Relaxed structures: P42/mnm Ti2N(111) on Fm-3m Au(100)

2 cells of Ti2N(111) on 8 of Au(100), with [10-1] along [011]; the film is strained by +4.8% and +0.2% in the plane and −1.1% along its normal. The learned potential PET-MAD placed the film on the substrate, for up to three pairs of terminations. DFT then relaxed up to 6 Å on each side of the interface, with the rest of the substrate held and the rest of the film rigid, and the same atoms of each slab alone.

The interface (48 Au, 24 N and 48 Ti atoms), relaxed in r2SCAN+rVV10:
120
Lattice="-5.8147 0 0 -2.9074 -11.6294 0 0 0 38.4" pbc="T T F"
Au -7.266 -10.182 6.909
Au -4.358 -10.182 6.909
Au -7.266 -7.274 6.909
Au -4.358 -7.274 6.909
Au -4.358 -4.367 6.909
Au -1.451 -4.367 6.909
Au -4.358 -1.46 6.909
Au -1.451 -1.46 6.909
Au -5.814 -8.729 8.946
Au -2.906 -8.729 8.946
Au -5.814 -5.822 8.946
Au -2.906 -5.822 8.946
Au -5.814 -2.915 8.946
Au -2.906 -2.915 8.946
Au -5.814 -0.007 8.946
Au -2.906 -0.007 8.946
Au -7.262 -10.173 11.013
Au -4.354 -10.173 11.013
Au -7.262 -7.265 11.013
Au -4.354 -7.265 11.013
Au -4.354 -4.358 11.013
Au -1.447 -4.358 11.013
Au -4.354 -1.451 11.013
Au -1.447 -1.451 11.013
Au -2.931 -11.597 13.045
Au -2.989 -2.93 13.044
Au -5.725 -8.69 13.053
Au -2.831 -8.682 13.059
Au -5.766 -5.789 13.087
Au -2.891 -5.809 13.07
Au -5.88 -2.909 13.073
Au -2.92 -0.002 13.06
Au -7.069 -10.147 15.087
Au -4.212 -10.144 15.103
Au -7.075 -7.212 15.109
Au -1.658 -1.522 15.08
Au -4.629 -1.323 15.121
Au -4.17 -7.216 15.222
Au -1.592 -4.395 15.158
Au -4.48 -4.325 15.182
Au -2.471 -8.687 17.059
Au -3.418 -2.638 17.121
Au -5.728 -5.906 17.273
Au -5.319 -8.853 17.42
Au -6.425 -3.077 17.422
Au -1.305 -0.115 17.391
Au -7.123 -11.367 17.63
Au -2.809 -5.535 17.568
Ti -4.027 -7.282 19.233
Ti -5.441 -1.459 19.276
Ti -3.549 -10.187 19.433
Ti -4.947 -4.388 19.397
N -2.393 -8.434 19.483
Ti -6.947 -6.78 19.51
N -3.817 -2.637 19.504
Ti -2.126 -3.823 19.646
Ti -2.568 -0.947 19.564
Ti -6.549 -9.656 19.678
N -5.192 -6.167 20.517
N -0.823 -0.34 20.555
Ti -2.454 -8.461 21.537
Ti -3.89 -2.661 21.54
Ti -7.869 -11.44 21.639
Ti -3.503 -5.628 21.616
N -6.591 -9.674 21.697
Ti -5.343 -7.89 21.702
N -2.211 -3.869 21.675
Ti -0.972 -2.081 21.712
Ti -6.375 -5.073 21.834
Ti -4.934 -10.877 21.854
N -3.635 -7.368 22.823
N -5.081 -1.56 22.83
Ti -6.67 -9.66 23.726
Ti -2.302 -3.849 23.718
N -5.017 -10.897 23.923
Ti -1.912 -6.852 23.9
N -6.468 -5.085 23.914
Ti -3.365 -1.04 23.901
Ti -3.751 -9.14 23.983
Ti -5.2 -3.331 23.984
Ti -4.812 -6.309 24.144
Ti -0.451 -0.494 24.144
N -7.863 -8.594 25.058
N -3.502 -2.779 25.058
Ti -5.1 -10.879 25.975
Ti -6.553 -5.065 25.975
Ti -7.998 -10.367 26.221
Ti -6.168 -8.066 26.155
N -4.902 -6.309 26.189
Ti -3.636 -4.553 26.221
Ti -1.807 -2.251 26.155
N -0.541 -0.494 26.189
Ti -3.253 -7.556 26.403
Ti -4.707 -1.741 26.403
N -6.292 -9.822 27.302
N -1.931 -4.007 27.302
Ti -4.998 -6.297 28.182
Ti -0.637 -0.483 28.182
Ti -4.586 -9.267 28.407
Ti -6.04 -3.452 28.407
Ti -6.465 -11.557 28.518
N -3.341 -7.516 28.473
Ti -2.104 -5.742 28.518
N -4.795 -1.702 28.473
Ti -7.461 -8.741 28.638
Ti -3.1 -2.927 28.638
N -4.691 -11.037 29.559
N -6.145 -5.222 29.559
Ti -2.918 -10.562 30.537
Ti -3.37 -7.555 30.524
Ti -4.372 -4.748 30.537
Ti -4.824 -1.74 30.524
Ti -6.242 -6.981 30.639
Ti -1.881 -1.166 30.639
Ti -5.926 -9.89 30.747
Ti -1.565 -4.076 30.747
N -7.508 -8.739 30.809
N -3.147 -2.925 30.809
N -4.611 -6.42 31.492
N -0.25 -0.605 31.492

The strained slab of P42/mnm Ti2N(111) alone (24 N and 48 Ti atoms), relaxed in r2SCAN+rVV10:
72
Lattice="-5.8147 0 0 -2.9074 -11.6294 0 0 0 25.6" pbc="T T F"
N -2.366 -8.383 6.677
Ti -3.995 -7.194 6.74
N -3.82 -2.568 6.677
Ti -5.449 -1.379 6.74
Ti -3.547 -10.102 6.918
Ti -5 -4.287 6.918
Ti -6.977 -6.676 7.038
Ti -2.615 -0.862 7.038
Ti -6.52 -9.547 7.086
Ti -2.159 -3.733 7.086
N -5.193 -6.083 7.925
N -0.832 -0.268 7.926
Ti -2.437 -8.362 8.878
Ti -3.891 -2.547 8.878
Ti -7.814 -11.366 8.993
Ti -3.453 -5.551 8.993
N -6.559 -9.603 9.087
Ti -5.322 -7.829 9.11
N -2.198 -3.788 9.087
Ti -0.961 -2.014 9.11
Ti -4.893 -10.808 9.276
Ti -6.347 -4.993 9.276
N -3.595 -7.298 10.224
N -5.049 -1.483 10.224
Ti -6.646 -9.587 11.112
Ti -2.285 -3.772 11.112
N -4.991 -10.814 11.33
Ti -1.883 -6.776 11.287
N -6.445 -5 11.33
Ti -3.337 -0.961 11.287
Ti -3.728 -9.051 11.385
Ti -5.182 -3.236 11.385
Ti -4.78 -6.224 11.537
Ti -0.419 -0.409 11.537
N -7.83 -8.509 12.452
N -3.469 -2.694 12.452
Ti -5.067 -10.794 13.368
Ti -6.521 -4.979 13.368
Ti -6.136 -7.981 13.548
Ti -1.775 -2.166 13.548
Ti -7.965 -10.282 13.614
N -4.87 -6.224 13.582
Ti -3.604 -4.468 13.614
N -0.509 -0.409 13.582
Ti -3.221 -7.471 13.796
Ti -4.674 -1.656 13.796
N -6.259 -9.736 14.696
N -1.898 -3.922 14.696
Ti -4.966 -6.212 15.575
Ti -0.605 -0.398 15.575
Ti -4.553 -9.181 15.8
Ti -6.007 -3.367 15.8
Ti -6.432 -11.472 15.911
N -3.309 -7.431 15.867
Ti -2.071 -5.657 15.911
N -4.762 -1.617 15.867
Ti -7.429 -8.656 16.032
Ti -3.068 -2.841 16.032
N -4.659 -10.952 16.953
N -6.112 -5.137 16.953
Ti -2.885 -10.477 17.93
Ti -3.338 -7.47 17.917
Ti -4.339 -4.663 17.93
Ti -4.791 -1.655 17.917
Ti -6.21 -6.896 18.032
Ti -1.848 -1.081 18.032
Ti -5.894 -9.805 18.14
Ti -1.533 -3.991 18.14
N -7.476 -8.654 18.202
N -3.115 -2.84 18.202
N -4.579 -6.335 18.885
N -0.217 -0.52 18.885

The interface (48 Au, 24 N and 48 Ti atoms), relaxed in r2SCAN+rVV10:
120
Lattice="-5.8147 0 0 -2.9074 -11.6294 0 0 0 38.4" pbc="T T F"
Au -7.266 -10.182 7.183
Au -4.358 -10.182 7.183
Au -7.266 -7.274 7.183
Au -4.358 -7.274 7.183
Au -4.358 -4.367 7.183
Au -1.451 -4.367 7.183
Au -4.358 -1.46 7.183
Au -1.451 -1.46 7.183
Au -5.814 -8.729 9.22
Au -2.906 -8.729 9.22
Au -5.814 -5.822 9.22
Au -2.906 -5.822 9.22
Au -5.814 -2.915 9.22
Au -2.906 -2.915 9.22
Au -5.814 -0.007 9.22
Au -2.906 -0.007 9.22
Au -7.262 -10.173 11.287
Au -4.354 -10.173 11.287
Au -7.262 -7.265 11.287
Au -4.354 -7.265 11.287
Au -4.354 -4.358 11.287
Au -1.447 -4.358 11.287
Au -4.354 -1.451 11.287
Au -1.447 -1.451 11.287
Au -5.768 -11.611 13.34
Au -5.79 -8.707 13.348
Au -2.862 -8.716 13.326
Au -5.849 -5.798 13.329
Au -2.927 -5.821 13.313
Au -2.92 -2.911 13.311
Au -5.841 -2.896 13.368
Au -5.765 -0.001 13.353
Au -4.361 -7.213 15.332
Au -7.158 -10.166 15.431
Au -4.217 -10.157 15.366
Au -1.61 -4.364 15.369
Au -4.503 -4.324 15.429
Au -4.258 -1.511 15.363
Au -1.473 -1.442 15.442
Au -7.294 -7.262 15.452
Au -5.606 -8.712 17.274
Au -5.527 -0.125 17.323
Au -3.119 -5.772 17.361
Au -6.273 -2.997 17.505
Au -5.384 -11.49 17.719
Au -6.079 -5.767 17.654
Au -2.74 -8.697 17.784
Au -3.469 -2.745 17.875
N -6.104 -8.024 19.271
Ti -3.509 -10.452 19.641
Ti -4.695 -4.51 19.582
Ti -4.343 -7.522 19.768
N -3.214 -5.727 19.845
Ti -1.809 -4.076 19.799
Ti -5.702 -1.711 19.789
N -7.682 -11.442 19.929
Ti -6.37 -9.802 19.943
Ti -7.388 -6.91 20.044
N -1.668 -2.196 20.104
Ti -3.027 -0.965 20.128
N -5.824 -3.575 20.949
N -4.572 -9.25 20.965
Ti -3.212 -5.708 21.918
Ti -7.694 -11.569 21.957
Ti -2.872 -8.695 22.039
N -7.389 -6.953 22.079
Ti -6.133 -5.189 22.115
Ti -4.324 -2.879 22.098
N -3.069 -1.083 22.145
Ti -4.772 -10.911 22.188
Ti -1.368 -2.354 22.176
Ti -5.736 -8.143 22.32
N -3.011 -10.446 23.243
N -4.425 -4.649 23.23
Ti -7.485 -6.908 24.137
Ti -3.121 -1.13 24.146
Ti -7.092 -9.909 24.314
N -5.826 -8.151 24.349
Ti -2.731 -4.094 24.314
N -1.465 -2.337 24.349
Ti -4.561 -6.395 24.381
Ti -0.2 -0.58 24.381
Ti -4.177 -9.398 24.562
Ti -5.631 -3.584 24.562
N -2.867 -5.869 25.477
N -4.321 -0.054 25.477
Ti -5.918 -8.154 26.393
Ti -1.557 -2.34 26.393
Ti -5.533 -11.156 26.573
N -4.267 -9.399 26.607
Ti -3.002 -7.642 26.64
Ti -6.987 -5.341 26.573
N -5.721 -3.584 26.607
Ti -4.455 -1.828 26.64
Ti -8.407 -10.609 26.819
Ti -4.046 -4.794 26.819
N -7.103 -7.087 27.711
N -2.742 -1.272 27.711
Ti -4.38 -9.412 28.653
Ti -5.834 -3.598 28.653
Ti -5.357 -6.568 28.778
Ti -0.996 -0.754 28.778
N -2.702 -10.592 28.857
N -4.156 -4.777 28.857
Ti -7.281 -8.793 28.951
Ti -2.432 -5.957 29.029
Ti -2.92 -2.978 28.951
Ti -3.886 -0.143 29.029
N -5.483 -8.282 30.006
N -1.122 -2.467 30.006
Ti -3.647 -7.701 30.843
Ti -5.101 -1.887 30.843
Ti -2.764 -10.656 30.857
Ti -4.217 -4.841 30.857
Ti -5.766 -10.015 31.062
Ti -1.405 -4.201 31.062
Ti -6.639 -7.075 31.174
N -2.514 -5.951 31.227
Ti -2.278 -1.261 31.174
N -3.968 -0.137 31.227

The strained slab of P42/mnm Ti2N(111) alone (24 N and 48 Ti atoms), relaxed in r2SCAN+rVV10:
72
Lattice="-5.8147 0 0 -2.9074 -11.6294 0 0 0 25.6" pbc="T T F"
N -6.097 -7.996 6.751
N -1.736 -2.181 6.751
N -7.587 -11.483 7.381
Ti -3.344 -10.303 7.427
N -3.226 -5.669 7.381
Ti -4.798 -4.489 7.427
Ti -4.466 -7.417 7.585
Ti -5.919 -1.602 7.585
Ti -6.326 -9.697 7.654
Ti -7.373 -6.869 7.662
Ti -1.965 -3.882 7.654
Ti -3.011 -1.055 7.662
N -4.578 -9.195 8.646
N -6.032 -3.38 8.646
Ti -7.624 -11.467 9.555
Ti -3.263 -5.652 9.555
Ti -2.828 -8.657 9.679
N -7.397 -6.907 9.717
Ti -4.282 -2.842 9.679
N -3.036 -1.092 9.717
Ti -4.692 -10.972 9.774
Ti -6.146 -5.157 9.774
Ti -5.736 -8.126 10.017
Ti -1.375 -2.311 10.017
N -2.979 -10.415 10.901
N -4.432 -4.601 10.901
Ti -7.485 -6.875 11.791
Ti -3.124 -1.06 11.791
Ti -7.083 -9.878 11.979
N -5.817 -8.121 12.013
Ti -4.551 -6.365 12.045
Ti -2.722 -4.063 11.979
N -1.456 -2.306 12.013
Ti -0.19 -0.55 12.045
Ti -4.168 -9.368 12.227
Ti -5.622 -3.553 12.227
N -2.858 -5.838 13.142
N -4.311 -0.024 13.142
Ti -5.909 -8.124 14.058
Ti -1.548 -2.309 14.058
Ti -5.524 -11.125 14.238
Ti -6.978 -5.311 14.238
N -4.258 -9.368 14.272
Ti -2.992 -7.612 14.304
N -5.712 -3.554 14.272
Ti -4.446 -1.797 14.304
Ti -8.398 -10.578 14.484
Ti -4.036 -4.763 14.484
N -7.094 -7.057 15.376
N -2.733 -1.242 15.376
Ti -4.37 -9.382 16.317
Ti -5.824 -3.567 16.317
Ti -5.348 -6.538 16.442
Ti -0.986 -0.723 16.442
N -2.693 -10.561 16.522
N -4.146 -4.747 16.522
Ti -7.271 -8.763 16.616
Ti -2.91 -2.948 16.616
Ti -2.423 -5.927 16.694
Ti -3.876 -0.112 16.694
N -5.474 -8.251 17.67
N -1.113 -2.437 17.67
Ti -2.754 -10.625 18.522
Ti -3.638 -7.671 18.508
Ti -4.208 -4.811 18.522
Ti -5.092 -1.856 18.508
Ti -5.756 -9.985 18.727
Ti -1.395 -4.17 18.727
Ti -6.63 -7.045 18.839
Ti -2.269 -1.23 18.839
N -2.505 -5.921 18.892
N -3.959 -0.106 18.892
